Relaxed crystal structures

RhBe3 (P63/mmc), relaxed in r2SCAN:
{"group": "P6_3/mmc", "cell": {"a": 4.806, "c": 3.733}, "sites": [["Rh", "2c", "1/3", "2/3", 0.25], ["Be", "6h", 0.8398, 0.6796, 0.25]]}

MoCo3 (P63/mmc), relaxed in r2SCAN:
{"group": "P6_3/mmc", "cell": {"a": 5.076, "c": 4.132}, "sites": [["Mo", "2c", "1/3", "2/3", 0.25], ["Co", "6h", 0.8374, 0.6748, 0.25]]}

RuBe3 (P63/mmc), relaxed in r2SCAN:
{"group": "P6_3/mmc", "cell": {"a": 4.778, "c": 3.745}, "sites": [["Ru", "2c", "1/3", "2/3", 0.25], ["Be", "6h", 0.8389, 0.6778, 0.25]]}

FeBe3 (P63/mmc), relaxed in r2SCAN:
{"group": "P6_3/mmc", "cell": {"a": 4.572, "c": 3.781}, "sites": [["Fe", "2c", "1/3", "2/3", 0.25], ["Be", "6h", 0.8337, 0.6674, 0.25]]}

NiBe3 (P63/mmc), relaxed in r2SCAN:
{"group": "P6_3/mmc", "cell": {"a": 4.579, "c": 3.679}, "sites": [["Ni", "2c", "1/3", "2/3", 0.25], ["Be", "6h", 0.8332, 0.6664, 0.25]]}

CrBe3 (P63/mmc), relaxed in r2SCAN:
{"group": "P6_3/mmc", "cell": {"a": 4.749, "c": 3.732}, "sites": [["Cr", "2c", "1/3", "2/3", 0.25], ["Be", "6h", 0.8411, 0.6822, 0.25]]}

CrBe3 (P63/mmc), no spin, relaxed in r2SCAN:
{"group": "P6_3/mmc", "cell": {"a": 4.605, "c": 3.81}, "sites": [["Cr", "2c", "1/3", "2/3", 0.25], ["Be", "6h", 0.8349, 0.6698, 0.25]]}

CuBe3 (P63/mmc), relaxed in r2SCAN:
{"group": "P6_3/mmc", "cell": {"a": 4.657, "c": 3.747}, "sites": [["Cu", "2c", "1/3", "2/3", 0.25], ["Be", "6h", 0.8359, 0.6718, 0.25]]}

VCo3 (P63/mmc), relaxed in r2SCAN:
{"group": "P6_3/mmc", "cell": {"a": 4.991, "c": 4.049}, "sites": [["V", "2c", "1/3", "2/3", 0.25], ["Co", "6h", 0.8365, 0.673, 0.25]]}

MnBe3 (P63/mmc), relaxed in r2SCAN:
{"group": "P6_3/mmc", "cell": {"a": 4.745, "c": 3.689}, "sites": [["Mn", "2c", "1/3", "2/3", 0.25], ["Be", "6h", 0.8397, 0.6794, 0.25]]}
